Relaxed structures: Pnma Cr3C2(001) on Pna21 BiInO3(100)

3 cells of Cr3C2(001) on 1 of BiInO3(100), with [100] along [010]; the film is strained by +3.4% and −0.6% in the plane and −1.1% along its normal. The learned potential PET-MAD placed the film on the substrate, for up to three pairs of terminations. DFT then relaxed up to 6 Å on each side of the interface, with the rest of the substrate held and the rest of the film rigid, and the same atoms of each slab alone.

The interface (14 Bi, 24 C, 36 Cr, 14 In and 42 O atoms), relaxed in r2SCAN+rVV10:
130
Lattice="5.6183 0 0 0 8.3225 0 0 0 44.8" pbc="T T F"
O 3.938 1.858 6.838
O 3.833 5.842 6.767
Bi 3.04 0.002 7.299
O 0.732 3.949 7.465
In 5.562 5.933 7.889
In 0.024 2.031 7.961
Bi 2.853 4.308 7.957
O 4.978 8.033 8.152
O 1.873 6.187 8.731
O 1.795 1.15 8.853
O 4.517 5.354 9.653
O 4.769 1.953 9.914
O 2.126 3.852 10.453
Bi 5.581 8.252 10.463
In 2.781 1.85 10.729
In 2.779 5.98 10.769
O 3.441 8.021 11.047
Bi 5.614 4.11 11.178
O 0.9 6.107 11.772
O 1.094 1.204 12.007
O 3.903 5.366 12.535
O 3.706 1.941 12.783
Bi 2.816 8.309 13.413
O 0.643 3.872 13.486
In 0.002 1.855 13.764
In 5.616 6.017 13.763
O 4.975 8.034 14.041
Bi 2.802 4.148 14.114
O 1.912 6.102 14.744
O 1.715 1.204 14.992
O 4.524 5.366 15.521
O 4.721 1.941 15.769
Bi 5.611 8.309 16.399
O 2.166 3.872 16.471
In 2.811 6.017 16.748
In 2.807 1.855 16.75
O 3.452 8.034 17.027
Bi 0.007 4.148 17.1
O 0.897 6.102 17.73
O 1.094 1.204 17.978
O 3.903 5.366 18.506
O 3.706 1.941 18.755
Bi 2.816 8.309 19.385
O 0.643 3.872 19.457
In 0.002 1.855 19.736
In 5.616 6.017 19.734
O 4.975 8.034 20.013
Bi 2.802 4.148 20.086
O 1.912 6.102 20.716
O 1.715 1.204 20.964
O 4.524 5.366 21.492
O 4.716 1.931 21.757
O 2.179 3.847 22.413
Bi 0.041 8.315 22.374
In 2.827 5.988 22.708
In 2.804 1.821 22.75
O 3.488 8.019 22.987
Bi 0.082 4.138 23.058
O 0.909 6.146 23.715
O 1.08 1.189 23.98
O 3.86 5.469 24.524
O 3.689 1.838 24.796
O 0.971 3.859 25.145
Bi 3.059 8.076 25.291
In 0.026 5.923 25.736
In 0.13 1.863 25.827
Bi 2.978 3.806 26.001
O 5.048 8.067 26.163
O 1.883 5.604 27.243
O 1.914 0.071 27.255
Cr 0.151 8.308 28.282
Cr 0.06 2.744 28.413
Cr 0.179 5.537 28.395
Cr 2.236 1.371 28.596
Cr 2.227 6.959 28.583
Cr 2.245 4.251 28.664
C 4.419 1.383 28.847
C 4.409 4.192 28.806
C 4.491 6.944 28.874
C 1.658 0.039 29.924
C 1.619 2.811 29.856
Cr 3.657 2.804 30.049
C 1.648 5.586 29.958
Cr 3.686 0.009 30.063
Cr 3.691 5.581 30.079
Cr 0.29 1.397 30.429
Cr 0.293 6.973 30.425
Cr 0.266 4.189 30.469
C 3.518 1.407 31.623
C 3.529 4.185 31.62
C 3.513 6.963 31.632
Cr 1.947 0.023 31.92
Cr 1.943 2.791 31.909
Cr 1.958 5.582 31.929
Cr 4.738 0.022 32.399
Cr 4.734 2.792 32.393
Cr 4.734 5.58 32.405
C 0.692 1.41 32.647
C 0.699 4.183 32.648
C 0.683 6.96 32.642
Cr 3.097 1.411 33.829
Cr 3.097 4.185 33.829
Cr 3.097 6.959 33.829
Cr 0.923 0.022 34.185
Cr 0.923 2.796 34.185
Cr 0.923 5.57 34.185
C 4.475 0.024 34.422
C 4.475 2.798 34.422
C 4.475 5.572 34.422
C 1.49 1.408 35.53
C 1.49 4.182 35.53
C 1.49 6.956 35.53
Cr 5.061 1.408 35.788
Cr 5.061 4.182 35.788
Cr 5.061 6.957 35.788
Cr 2.92 0.023 35.931
Cr 2.92 2.797 35.931
Cr 2.92 5.571 35.931
C 5.425 0.021 37.373
C 5.425 2.796 37.373
C 5.425 5.57 37.373
Cr 1.337 1.407 37.511
Cr 1.337 4.181 37.511
Cr 1.337 6.956 37.511
Cr 3.994 1.407 37.84
Cr 3.994 4.181 37.84
Cr 3.994 6.955 37.84
C 2.615 0.02 38.023
C 2.615 2.794 38.023
C 2.615 5.568 38.023

The strained slab of Pnma Cr3C2(001) alone (24 C and 36 Cr atoms), relaxed in r2SCAN+rVV10:
60
Lattice="5.6183 0 0 0 8.3225 0 0 0 23.04" pbc="T T F"
Cr 0.163 0.054 6.741
Cr 0.162 2.828 6.741
Cr 0.162 5.602 6.741
Cr 2.289 1.441 6.904
Cr 2.289 4.215 6.904
Cr 2.289 6.99 6.904
C 4.429 1.441 7.128
C 4.429 4.215 7.128
C 4.429 6.989 7.129
C 1.709 0.054 8.137
C 1.709 2.828 8.137
C 1.709 5.602 8.137
Cr 3.726 0.054 8.379
Cr 3.726 2.828 8.379
Cr 3.726 5.602 8.379
Cr 0.317 1.441 8.715
Cr 0.317 4.215 8.715
Cr 0.317 6.989 8.715
C 3.546 1.441 9.929
C 3.545 4.215 9.929
C 3.545 6.99 9.93
Cr 1.968 0.054 10.184
Cr 1.968 2.828 10.184
Cr 1.968 5.602 10.184
Cr 4.781 0.054 10.683
Cr 4.781 2.828 10.683
Cr 4.781 5.602 10.683
C 0.727 1.441 10.929
C 0.727 4.215 10.929
C 0.727 6.989 10.929
Cr 3.14 1.442 12.107
Cr 3.14 4.216 12.107
Cr 3.14 6.99 12.107
Cr 0.965 0.053 12.463
Cr 0.965 2.827 12.463
Cr 0.965 5.601 12.463
C 4.518 0.055 12.701
C 4.518 2.829 12.701
C 4.518 5.603 12.701
C 1.532 1.439 13.808
C 1.532 4.213 13.808
C 1.532 6.987 13.808
Cr 5.103 1.44 14.066
Cr 5.103 4.214 14.066
Cr 5.103 6.988 14.066
Cr 2.963 0.054 14.209
Cr 2.963 2.828 14.209
Cr 2.963 5.603 14.209
C 5.467 0.053 15.651
C 5.467 2.827 15.651
C 5.467 5.601 15.651
Cr 1.38 1.439 15.789
Cr 1.38 4.213 15.789
Cr 1.38 6.987 15.789
Cr 4.037 1.438 16.119
Cr 4.037 4.212 16.119
Cr 4.037 6.987 16.119
C 2.657 0.051 16.301
C 2.657 2.825 16.301
C 2.657 5.599 16.301

The interface (14 Bi, 24 C, 36 Cr, 14 In and 42 O atoms), relaxed in r2SCAN+rVV10:
130
Lattice="5.6183 0 0 0 8.3225 0 0 0 44.8" pbc="T T F"
O 3.833 5.842 6.791
O 3.938 1.858 6.862
Bi 3.04 0.002 7.323
O 0.732 3.949 7.489
In 5.562 5.933 7.913
In 0.024 2.031 7.984
Bi 2.853 4.308 7.981
O 4.978 8.033 8.176
O 1.873 6.187 8.755
O 1.795 1.15 8.877
O 4.517 5.354 9.677
O 4.769 1.953 9.938
O 2.126 3.852 10.477
Bi 5.581 8.252 10.487
In 2.781 1.85 10.752
In 2.779 5.98 10.793
O 3.441 8.021 11.071
Bi 5.614 4.11 11.202
O 0.9 6.107 11.796
O 1.094 1.204 12.03
O 3.903 5.366 12.558
O 3.706 1.941 12.807
Bi 2.816 8.309 13.437
O 0.643 3.872 13.509
In 0.002 1.855 13.788
In 5.616 6.017 13.787
Bi 2.802 4.148 14.138
O 4.975 8.034 14.065
O 1.912 6.102 14.768
O 1.715 1.204 15.016
O 4.524 5.366 15.544
O 4.721 1.941 15.793
Bi 5.611 8.309 16.423
O 2.166 3.872 16.495
In 2.807 1.855 16.774
In 2.811 6.017 16.772
Bi 0.007 4.148 17.124
O 3.452 8.034 17.051
O 0.897 6.102 17.754
O 1.094 1.204 18.002
O 3.903 5.366 18.53
O 3.706 1.941 18.778
Bi 2.816 8.309 19.408
O 0.643 3.872 19.481
In 0.002 1.855 19.76
In 5.616 6.017 19.758
O 4.975 8.034 20.037
Bi 2.802 4.148 20.109
O 1.912 6.102 20.739
O 1.715 1.204 20.988
O 4.524 5.366 21.516
O 4.697 1.973 21.746
Bi 5.589 0.033 22.386
O 2.154 3.893 22.448
In 2.79 1.876 22.749
In 2.816 6.028 22.741
O 3.416 8.067 22.946
Bi 5.615 4.165 23.08
O 0.927 6.059 23.726
O 1.011 1.35 23.866
O 3.937 5.397 24.528
O 3.647 2.046 24.793
Bi 2.747 8.21 25.345
In 5.569 1.773 25.685
In 5.603 6.072 25.693
O 4.861 8.052 25.736
O 0.511 3.859 25.8
Bi 2.759 4.006 26.053
O 1.726 1.267 26.723
O 1.839 6.27 26.657
C 5.261 2.347 28.433
C 5.277 5.136 28.438
Cr 1.079 0.992 28.525
Cr 1.096 6.487 28.498
C 5.358 7.899 28.53
Cr 1.012 3.736 28.566
Cr 3.947 3.745 28.891
Cr 4.016 0.942 28.968
Cr 4.014 6.539 28.959
C 2.446 2.363 29.207
C 2.451 5.122 29.196
C 2.506 7.903 29.159
Cr 5.591 2.366 30.497
Cr 5.59 5.116 30.497
Cr 5.591 7.897 30.534
Cr 2.112 0.967 30.676
Cr 2.111 3.741 30.675
Cr 2.112 6.51 30.671
C 4.191 3.741 30.938
C 4.191 6.508 30.947
C 4.193 0.968 30.952
C 1.542 2.35 32.045
C 1.543 5.129 32.044
C 1.544 7.899 32.044
Cr 3.62 2.354 32.288
Cr 3.62 5.125 32.288
Cr 3.614 7.898 32.291
Cr 0.162 0.969 32.605
Cr 0.166 3.739 32.603
Cr 0.163 6.507 32.607
C 3.377 0.965 33.814
C 3.377 3.739 33.814
C 3.377 6.513 33.814
Cr 1.78 2.352 34.054
Cr 1.78 5.126 34.054
Cr 1.78 7.9 34.054
Cr 4.647 2.35 34.549
Cr 4.647 5.125 34.549
Cr 4.647 7.899 34.549
C 0.58 0.963 34.819
C 0.58 3.737 34.819
C 0.58 6.512 34.819
Cr 2.927 0.967 35.992
Cr 2.927 3.741 35.992
Cr 2.927 6.516 35.992
Cr 0.748 2.352 36.416
Cr 0.748 5.126 36.416
Cr 0.748 7.9 36.416
C 4.347 2.351 36.569
C 4.347 5.125 36.569
C 4.347 7.899 36.569
C 1.458 0.963 37.608
C 1.458 3.738 37.608
C 1.458 6.512 37.608
Cr 4.886 0.963 37.848
Cr 4.886 3.737 37.848
Cr 4.886 6.511 37.848
Cr 2.816 2.349 37.993
Cr 2.816 5.124 37.993
Cr 2.816 7.898 37.993

The strained slab of Pnma Cr3C2(001) alone (24 C and 36 Cr atoms), relaxed in r2SCAN+rVV10:
60
Lattice="5.6183 0 0 0 8.3225 0 0 0 23.04" pbc="T T F"
C 5.342 2.325 6.776
C 5.342 5.099 6.776
C 5.342 7.873 6.776
Cr 1.083 0.938 6.919
Cr 1.083 3.712 6.919
Cr 1.083 6.486 6.919
Cr 4.046 0.938 7.247
Cr 4.046 3.712 7.247
Cr 4.046 6.486 7.247
C 2.524 2.325 7.42
C 2.524 5.099 7.42
C 2.524 7.873 7.42
Cr 0 2.325 8.828
Cr 0 5.099 8.828
Cr 0 7.873 8.828
Cr 2.15 0.938 8.979
Cr 2.15 3.712 8.979
Cr 2.151 6.486 8.979
C 4.21 0.938 9.249
C 4.21 3.712 9.249
C 4.21 6.486 9.249
C 1.576 2.325 10.34
C 1.576 5.099 10.34
C 1.576 7.873 10.34
Cr 3.641 2.325 10.588
Cr 3.641 5.099 10.588
Cr 3.641 7.873 10.588
Cr 0.198 0.938 10.918
Cr 0.198 3.712 10.918
Cr 0.198 6.486 10.918
C 3.418 0.938 12.118
C 3.418 3.712 12.118
C 3.418 6.487 12.118
Cr 1.821 2.325 12.358
Cr 1.821 5.099 12.358
Cr 1.821 7.873 12.358
Cr 4.689 2.324 12.852
Cr 4.689 5.098 12.852
Cr 4.689 7.872 12.852
C 0.621 0.937 13.123
C 0.621 3.711 13.123
C 0.621 6.485 13.123
Cr 2.968 0.941 14.296
Cr 2.968 3.715 14.296
Cr 2.968 6.489 14.296
Cr 0.789 2.325 14.72
Cr 0.789 5.099 14.72
Cr 0.789 7.873 14.72
C 4.388 2.324 14.873
C 4.388 5.098 14.873
C 4.388 7.872 14.873
C 1.499 0.937 15.912
C 1.499 3.711 15.912
C 1.499 6.485 15.912
Cr 4.927 0.936 16.152
Cr 4.927 3.71 16.152
Cr 4.927 6.484 16.152
Cr 2.857 2.323 16.297
Cr 2.857 5.097 16.297
Cr 2.857 7.871 16.297
